Relaxed structures from a DFT study of CH3C(CH2)NCCH3 adsorbed on Si-terminated CoSi2(111)

They can include metastable forms and reference structures, such as a clean host or a free molecule. Learned potentials proposed many of the starting structures, and made any amorphous part.

A slab (C5Co36H8NSi72), relaxed in rev-vdW-DF2 with the first 54 atoms held:
122
Lattice="11.3475 0 0 -5.6737 9.8272 0 0 0 27.5" pbc="T T F"
Si 0 2.184 6
Si 3.783 2.184 6
Si 7.565 2.184 6
Si -1.891 5.46 6
Si 1.891 5.46 6
Si 5.674 5.46 6
Si -3.782 8.735 6
Si 0 8.735 6
Si 3.783 8.735 6
Co 1.891 1.092 6.772
Co 5.674 1.092 6.772
Co 9.456 1.092 6.772
Co 0 4.368 6.772
Co 3.783 4.368 6.772
Co 7.565 4.368 6.772
Co -1.891 7.643 6.772
Co 1.891 7.643 6.772
Co 5.674 7.643 6.772
Si 0 0 7.544
Si 3.783 0 7.544
Si 7.565 0 7.544
Si -1.891 3.276 7.544
Si 1.891 3.276 7.544
Si 5.674 3.276 7.544
Si -3.783 6.552 7.544
Si 0 6.552 7.544
Si 3.783 6.552 7.544
Si 1.891 1.092 9.088
Si 5.674 1.092 9.088
Si 9.456 1.092 9.088
Si 0 4.368 9.088
Si 3.783 4.368 9.088
Si 7.565 4.368 9.088
Si -1.891 7.643 9.088
Si 1.891 7.643 9.088
Si 5.674 7.643 9.088
Co 0 0 9.861
Co 3.783 0 9.861
Co 7.565 0 9.861
Co -1.891 3.276 9.861
Co 1.891 3.276 9.861
Co 5.674 3.276 9.861
Co -3.783 6.552 9.861
Co 0 6.552 9.861
Co 3.783 6.552 9.861
Si 0 2.184 10.633
Si 3.783 2.184 10.633
Si 7.565 2.184 10.633
Si -1.891 5.46 10.633
Si 1.891 5.46 10.633
Si 5.674 5.46 10.633
Si -3.782 8.735 10.633
Si 0 8.735 10.633
Si 3.783 8.735 10.633
Si -1.864 3.255 12.187
Si 1.92 3.259 12.189
Si 5.702 3.272 12.196
Si -3.755 6.535 12.182
Si 0.031 6.538 12.187
Si 3.817 6.539 12.194
Si -5.646 9.804 12.193
Si -1.874 9.804 12.196
Si 1.929 9.806 12.191
Co 0.028 2.167 12.931
Co 3.808 2.169 12.937
Co 7.591 2.163 12.928
Co -1.862 5.443 12.931
Co 1.919 5.444 12.931
Co 0.032 8.723 12.928
Co 3.812 8.719 12.947
Co 5.701 5.462 12.963
Co -3.771 8.71 12.963
Si 1.912 1.076 13.713
Si 5.695 1.08 13.707
Si 9.481 1.081 13.714
Si 0.026 4.352 13.698
Si 3.807 4.358 13.713
Si 7.589 4.357 13.688
Si -1.869 7.628 13.687
Si 1.913 7.627 13.713
Si 5.686 7.636 13.774
Si 0.021 2.184 15.235
Si 7.59 2.17 15.238
Si -1.838 5.429 15.238
Si 1.901 5.44 15.235
Si 0.026 8.721 15.238
Si 3.806 2.17 15.252
Si 5.701 5.483 15.286
Si -3.789 8.699 15.286
Si 3.795 8.729 15.261
Co 1.915 1.072 16.019
Co 5.699 1.077 16.014
Co 9.47 1.082 16.025
Co 0.033 4.348 16.009
Co 3.81 4.355 16.019
Co 7.589 4.355 15.973
Co -1.867 7.628 15.973
Co 1.908 7.636 16.024
Co 5.637 7.664 16.203
Si 0.019 0.081 16.674
Si -1.879 3.275 16.688
Si 1.913 3.263 16.7
Si 5.699 3.257 16.661
Si -3.692 6.499 16.685
Si 0.009 6.54 16.686
Si 3.722 6.493 16.671
Si -1.862 9.815 16.658
Si 1.893 9.826 16.699
C 5.913 7.514 18.107
N 7.044 6.864 18.368
H 4.155 8.473 18.925
C 5.077 7.985 19.265
H -1.993 7.822 19.467
H 6.769 4.642 19.73
C -3.721 6.576 19.651
H 4.817 7.132 19.915
H 5.645 8.7 19.884
C 7.406 5.384 20.213
C -2.819 7.648 20.177
H -3.351 8.608 20.278
H 7.872 5.124 21.163
H -2.4 7.368 21.152

A slab (C5Co36H8NSi72), relaxed in rev-vdW-DF2 with the first 54 atoms held:
122
Lattice="11.3475 0 0 -5.6737 9.8272 0 0 0 27.5" pbc="T T F"
Si 0 2.184 6
Si 3.783 2.184 6
Si 7.565 2.184 6
Si -1.891 5.46 6
Si 1.891 5.46 6
Si 5.674 5.46 6
Si -3.782 8.735 6
Si 0 8.735 6
Si 3.783 8.735 6
Co 1.891 1.092 6.772
Co 5.674 1.092 6.772
Co 9.456 1.092 6.772
Co 0 4.368 6.772
Co 3.783 4.368 6.772
Co 7.565 4.368 6.772
Co -1.891 7.643 6.772
Co 1.891 7.643 6.772
Co 5.674 7.643 6.772
Si 0 0 7.544
Si 3.783 0 7.544
Si 7.565 0 7.544
Si -1.891 3.276 7.544
Si 1.891 3.276 7.544
Si 5.674 3.276 7.544
Si -3.783 6.552 7.544
Si 0 6.552 7.544
Si 3.783 6.552 7.544
Si 1.891 1.092 9.088
Si 5.674 1.092 9.088
Si 9.456 1.092 9.088
Si 0 4.368 9.088
Si 3.783 4.368 9.088
Si 7.565 4.368 9.088
Si -1.891 7.643 9.088
Si 1.891 7.643 9.088
Si 5.674 7.643 9.088
Co 0 0 9.861
Co 3.783 0 9.861
Co 7.565 0 9.861
Co -1.891 3.276 9.861
Co 1.891 3.276 9.861
Co 5.674 3.276 9.861
Co -3.783 6.552 9.861
Co 0 6.552 9.861
Co 3.783 6.552 9.861
Si 0 2.184 10.633
Si 3.783 2.184 10.633
Si 7.565 2.184 10.633
Si -1.891 5.46 10.633
Si 1.891 5.46 10.633
Si 5.674 5.46 10.633
Si -3.782 8.735 10.633
Si 0 8.735 10.633
Si 3.783 8.735 10.633
Si -1.86 3.261 12.187
Si 1.925 3.263 12.193
Si 5.701 3.259 12.182
Si -3.765 6.528 12.196
Si 0.038 6.529 12.191
Si 3.81 6.528 12.193
Si -5.645 9.81 12.189
Si -1.863 9.823 12.196
Si 1.919 9.806 12.187
Co 0.028 2.167 12.931
Co 7.594 2.166 12.931
Co -1.859 5.447 12.928
Co 1.921 5.442 12.947
Co -3.757 8.72 12.937
Co 0.026 8.713 12.927
Co 3.81 8.718 12.931
Co 3.81 2.186 12.963
Co 5.686 5.434 12.963
Si 1.915 1.081 13.713
Si 5.698 1.08 13.687
Si 9.482 1.076 13.697
Si 0.022 4.351 13.713
Si 7.587 4.351 13.687
Si -1.87 7.63 13.707
Si 1.916 7.632 13.713
Si 5.694 7.626 13.713
Si 3.795 4.36 13.774
Si 0.01 2.163 15.235
Si 7.618 2.152 15.238
Si -1.866 5.444 15.238
Si 0.025 8.72 15.238
Si 3.804 8.735 15.235
Si 3.809 2.206 15.286
Si 5.668 5.422 15.286
Si 1.903 5.452 15.261
Si -3.759 8.72 15.252
Co 1.919 1.079 16.018
Co 5.697 1.078 15.972
Co 9.489 1.071 16.008
Co 0.016 4.359 16.024
Co 7.589 4.352 15.973
Co -1.866 7.628 16.014
Co 1.905 7.633 16.024
Co 5.697 7.623 16.019
Co 3.746 4.388 16.203
Si 1.831 3.216 16.672
Si 5.764 3.222 16.684
Si -1.883 3.264 16.686
Si -3.754 6.539 16.658
Si 0.002 6.549 16.699
Si 3.801 6.632 16.673
Si -5.652 9.813 16.7
Si -1.866 9.807 16.66
Si 1.903 9.825 16.688
C 4.023 4.236 18.108
N 5.152 3.583 18.367
H 2.257 5.18 18.927
C 3.19 4.711 19.266
H 7.444 4.565 19.481
C 5.735 3.29 19.649
H 4.909 1.342 19.704
H 2.953 3.867 19.934
H 3.753 5.449 19.864
C 5.534 2.089 20.196
C 6.621 4.37 20.189
H 6.074 5.32 20.304
H 6.003 1.825 21.144
H 7.044 4.083 21.16

A slab (C5Co36H8NSi72), relaxed in rev-vdW-DF2 with the first 54 atoms held:
122
Lattice="11.3475 0 0 -5.6737 9.8272 0 0 0 27.5" pbc="T T F"
Si 0 2.184 6
Si 3.783 2.184 6
Si 7.565 2.184 6
Si -1.891 5.46 6
Si 1.891 5.46 6
Si 5.674 5.46 6
Si -3.782 8.735 6
Si 0 8.735 6
Si 3.783 8.735 6
Co 1.891 1.092 6.772
Co 5.674 1.092 6.772
Co 9.456 1.092 6.772
Co 0 4.368 6.772
Co 3.783 4.368 6.772
Co 7.565 4.368 6.772
Co -1.891 7.643 6.772
Co 1.891 7.643 6.772
Co 5.674 7.643 6.772
Si 0 0 7.544
Si 3.783 0 7.544
Si 7.565 0 7.544
Si -1.891 3.276 7.544
Si 1.891 3.276 7.544
Si 5.674 3.276 7.544
Si -3.783 6.552 7.544
Si 0 6.552 7.544
Si 3.783 6.552 7.544
Si 1.891 1.092 9.088
Si 5.674 1.092 9.088
Si 9.456 1.092 9.088
Si 0 4.368 9.088
Si 3.783 4.368 9.088
Si 7.565 4.368 9.088
Si -1.891 7.643 9.088
Si 1.891 7.643 9.088
Si 5.674 7.643 9.088
Co 0 0 9.861
Co 3.783 0 9.861
Co 7.565 0 9.861
Co -1.891 3.276 9.861
Co 1.891 3.276 9.861
Co 5.674 3.276 9.861
Co -3.783 6.552 9.861
Co 0 6.552 9.861
Co 3.783 6.552 9.861
Si 0 2.184 10.633
Si 3.783 2.184 10.633
Si 7.565 2.184 10.633
Si -1.891 5.46 10.633
Si 1.891 5.46 10.633
Si 5.674 5.46 10.633
Si -3.782 8.735 10.633
Si 0 8.735 10.633
Si 3.783 8.735 10.633
Si -1.865 3.26 12.189
Si 1.918 3.259 12.178
Si 5.692 3.262 12.18
Si -3.759 6.53 12.19
Si 0.039 6.529 12.189
Si 3.81 6.529 12.195
Si -5.648 9.808 12.19
Si -1.866 9.819 12.194
Si 1.92 9.811 12.189
Co 0.017 2.165 12.941
Co 7.587 2.17 12.947
Co -1.859 5.449 12.922
Co -3.76 8.714 12.934
Co 0.027 8.714 12.929
Co 3.806 8.719 12.949
Co 3.801 2.177 12.969
Co 1.92 5.439 12.953
Co 5.696 5.445 12.952
Si 1.907 1.08 13.689
Si 5.692 1.08 13.671
Si 9.471 1.08 13.706
Si 0.022 4.352 13.695
Si 3.806 4.358 13.727
Si 7.587 4.358 13.679
Si -1.872 7.632 13.695
Si 1.912 7.628 13.704
Si 5.693 7.63 13.714
Si -0.006 2.166 15.249
Si -1.856 5.46 15.225
Si -3.764 8.725 15.244
Si 0.02 8.716 15.235
Si 3.795 2.2 15.306
Si 7.585 2.181 15.272
Si 1.911 5.437 15.273
Si 5.697 5.441 15.277
Si 3.805 8.728 15.262
Co 5.69 1.07 15.946
Co 1.892 1.085 15.975
Co 9.465 1.08 16.02
Co 0.021 4.355 15.992
Co 3.807 4.385 16.043
Co 7.614 4.378 15.957
Co -1.875 7.639 16.001
Co 1.904 7.631 16.01
Co 5.701 7.637 16.025
Si -0.003 6.55 16.649
Si 3.803 6.574 16.647
Si -1.884 9.823 16.627
Si -1.872 3.282 16.657
Si 1.879 3.251 16.716
Si 5.73 3.272 16.7
Si -3.755 6.546 16.668
Si -5.657 9.824 16.675
Si 1.89 9.815 16.661
C 2.688 3.709 18.373
C 5.747 3.344 18.642
H 1.677 5.61 18.619
H 5.618 4.411 18.883
N 3.417 2.814 19.021
H 6.73 3 18.994
C 4.645 2.508 19.202
C 2.151 4.83 19.227
H 5.687 0.655 19.381
H 2.95 5.272 19.843
H 1.387 4.42 19.909
C 5.003 1.278 19.979
H 4.11 0.697 20.238
H 5.543 1.56 20.897

A slab (C5Co36H8NSi72), relaxed in rev-vdW-DF2 with the first 54 atoms held:
122
Lattice="11.3475 0 0 -5.6737 9.8272 0 0 0 27.5" pbc="T T F"
Si 0 2.184 6
Si 3.783 2.184 6
Si 7.565 2.184 6
Si -1.891 5.46 6
Si 1.891 5.46 6
Si 5.674 5.46 6
Si -3.782 8.735 6
Si 0 8.735 6
Si 3.783 8.735 6
Co 1.891 1.092 6.772
Co 5.674 1.092 6.772
Co 9.456 1.092 6.772
Co 0 4.368 6.772
Co 3.783 4.368 6.772
Co 7.565 4.368 6.772
Co -1.891 7.643 6.772
Co 1.891 7.643 6.772
Co 5.674 7.643 6.772
Si 0 0 7.544
Si 3.783 0 7.544
Si 7.565 0 7.544
Si -1.891 3.276 7.544
Si 1.891 3.276 7.544
Si 5.674 3.276 7.544
Si -3.783 6.552 7.544
Si 0 6.552 7.544
Si 3.783 6.552 7.544
Si 1.891 1.092 9.088
Si 5.674 1.092 9.088
Si 9.456 1.092 9.088
Si 0 4.368 9.088
Si 3.783 4.368 9.088
Si 7.565 4.368 9.088
Si -1.891 7.643 9.088
Si 1.891 7.643 9.088
Si 5.674 7.643 9.088
Co 0 0 9.861
Co 3.783 0 9.861
Co 7.565 0 9.861
Co -1.891 3.276 9.861
Co 1.891 3.276 9.861
Co 5.674 3.276 9.861
Co -3.783 6.552 9.861
Co 0 6.552 9.861
Co 3.783 6.552 9.861
Si 0 2.184 10.633
Si 3.783 2.184 10.633
Si 7.565 2.184 10.633
Si -1.891 5.46 10.633
Si 1.891 5.46 10.633
Si 5.674 5.46 10.633
Si -3.782 8.735 10.633
Si 0 8.735 10.633
Si 3.783 8.735 10.633
Si -1.855 3.262 12.191
Si 1.913 3.275 12.187
Si 5.694 3.27 12.185
Si -3.742 6.533 12.195
Si 0.024 6.535 12.187
Si 3.791 6.534 12.182
Si -5.625 9.814 12.198
Si -1.866 9.809 12.19
Si 1.925 9.802 12.188
Co 3.8 2.175 12.925
Co 7.586 2.173 12.914
Co 5.694 5.459 12.928
Co 0.019 8.718 12.933
Co 3.83 8.72 12.935
Co 0.032 2.181 12.953
Co -1.854 5.437 12.96
Co 1.892 5.445 12.982
Co -3.736 8.707 12.952
Si 1.919 1.075 13.706
Si 5.689 1.081 13.687
Si 9.477 1.082 13.696
Si 3.799 4.362 13.688
Si 7.578 4.362 13.697
Si 1.92 7.646 13.707
Si 5.706 7.63 13.722
Si 0.013 4.351 13.781
Si -1.848 7.618 13.755
Si 3.82 2.179 15.223
Si 7.555 2.191 15.197
Si 5.682 5.451 15.234
Si 0.032 8.746 15.246
Si 3.84 8.716 15.248
Si 0.039 2.158 15.257
Si -1.887 5.436 15.271
Si 1.889 5.484 15.278
Si -3.721 8.692 15.27
Co 1.936 1.065 16.006
Co 5.676 1.102 15.999
Co 9.489 1.082 15.998
Co 3.768 4.384 15.978
Co 7.547 4.372 16.004
Co 5.699 7.621 16.041
Co 1.925 7.755 16.042
Co -1.798 7.601 16.096
Co -0.056 4.322 16.153
Si 7.57 0.105 16.624
Si 9.324 3.205 16.641
Si 1.944 3.233 16.669
Si 5.647 3.286 16.672
Si -3.758 6.555 16.713
Si -5.642 9.816 16.666
Si -1.867 9.819 16.713
Si 0.132 6.546 16.777
Si 3.821 6.535 16.815
H -0.262 4.244 17.927
C 2.406 7.2 17.941
C 0.812 3.889 18.198
N 1.356 6.192 18.187
C 1.586 5.005 18.718
H 0.678 3.015 18.849
H 3.445 8.862 18.849
C 2.65 8.143 19.096
H 1.736 8.712 19.347
H 3.544 5.407 19.52
H 2.997 3.715 19.693
C 2.674 4.764 19.714
H 2.958 7.599 20.006
H 2.296 4.993 20.726

A slab (C5Co36H8NSi72), relaxed in rev-vdW-DF2 with the first 54 atoms held:
122
Lattice="11.3475 0 0 -5.6737 9.8272 0 0 0 27.5" pbc="T T F"
Si 0 2.184 6
Si 3.783 2.184 6
Si 7.565 2.184 6
Si -1.891 5.46 6
Si 1.891 5.46 6
Si 5.674 5.46 6
Si -3.782 8.735 6
Si 0 8.735 6
Si 3.783 8.735 6
Co 1.891 1.092 6.772
Co 5.674 1.092 6.772
Co 9.456 1.092 6.772
Co 0 4.368 6.772
Co 3.783 4.368 6.772
Co 7.565 4.368 6.772
Co -1.891 7.643 6.772
Co 1.891 7.643 6.772
Co 5.674 7.643 6.772
Si 0 0 7.544
Si 3.783 0 7.544
Si 7.565 0 7.544
Si -1.891 3.276 7.544
Si 1.891 3.276 7.544
Si 5.674 3.276 7.544
Si -3.783 6.552 7.544
Si 0 6.552 7.544
Si 3.783 6.552 7.544
Si 1.891 1.092 9.088
Si 5.674 1.092 9.088
Si 9.456 1.092 9.088
Si 0 4.368 9.088
Si 3.783 4.368 9.088
Si 7.565 4.368 9.088
Si -1.891 7.643 9.088
Si 1.891 7.643 9.088
Si 5.674 7.643 9.088
Co 0 0 9.861
Co 3.783 0 9.861
Co 7.565 0 9.861
Co -1.891 3.276 9.861
Co 1.891 3.276 9.861
Co 5.674 3.276 9.861
Co -3.783 6.552 9.861
Co 0 6.552 9.861
Co 3.783 6.552 9.861
Si 0 2.184 10.633
Si 3.783 2.184 10.633
Si 7.565 2.184 10.633
Si -1.891 5.46 10.633
Si 1.891 5.46 10.633
Si 5.674 5.46 10.633
Si -3.782 8.735 10.633
Si 0 8.735 10.633
Si 3.783 8.735 10.633
Si 0.031 0 12.185
Si -1.848 3.258 12.192
Si 1.919 3.264 12.187
Si 5.702 3.267 12.188
Si -3.752 6.519 12.195
Si 0.027 6.527 12.191
Si 3.798 6.53 12.197
Si -1.87 9.811 12.188
Si 1.927 9.812 12.185
Co 3.809 2.177 12.931
Co 7.593 2.171 12.923
Co 5.688 5.446 12.944
Co -3.765 8.702 12.929
Co 0.031 8.722 12.915
Co 3.814 8.723 12.937
Co 0.036 2.188 12.98
Co -1.857 5.432 12.952
Co 1.898 5.438 12.963
Si 1.923 1.066 13.697
Si 5.696 1.082 13.689
Si 9.482 1.084 13.699
Si 3.791 4.35 13.73
Si 7.578 4.354 13.706
Si -1.868 7.629 13.695
Si 1.916 7.631 13.707
Si 5.688 7.632 13.724
Si 0.017 4.357 13.797
Si 3.821 2.151 15.244
Si 7.587 2.162 15.22
Si -3.779 8.693 15.237
Si 0.045 8.736 15.203
Si 3.79 8.726 15.245
Si 0.074 2.17 15.28
Si -1.869 5.445 15.262
Si 1.894 5.458 15.279
Si 5.658 5.463 15.261
Co 2.003 0.992 16.029
Co 5.723 1.089 15.999
Co 9.516 1.089 15.996
Co 3.768 4.335 16.047
Co 7.556 4.366 16.011
Co -1.876 7.62 16
Co 1.916 7.638 16.021
Co 5.678 7.672 16.048
Co 0.001 4.402 16.218
Si 9.392 3.249 16.596
Si -1.774 9.775 16.622
Si 7.601 0.01 16.685
Si 1.93 3.19 16.704
Si 5.682 3.262 16.697
Si 3.801 6.536 16.701
Si 7.561 6.55 16.674
Si 0.011 6.648 16.66
Si 0 0.018 16.856
C 1.311 0.894 17.961
N 1.175 2.334 18.192
C 0.122 4.43 18.395
H 1.071 4.942 18.63
C 0.183 3.002 18.738
H -0.712 4.945 18.888
H -3.578 8.921 18.87
C 1.958 0.158 19.112
H 2.944 0.59 19.361
H 10.424 1.286 19.435
C -0.816 2.359 19.641
H 9.551 2.848 19.555
H 1.332 0.219 20.021
H -0.471 2.492 20.682
